Relaxed crystal structures

Sc4S3 (Cmcm), relaxed in r2SCAN:
{"group": "Cmcm", "cell": {"a": 3.555, "b": 11.879, "c": 12.237}, "sites": [["Sc", "4a", 0, 0, 0], ["Sc", "4c", 0, 0.4425, 0.25], ["Sc", "8f", 0, 0.2792, 0.6231], ["S", "4c", 0, 0.1029, 0.25], ["S", "8f", 0, 0.362, 0.0636]]}
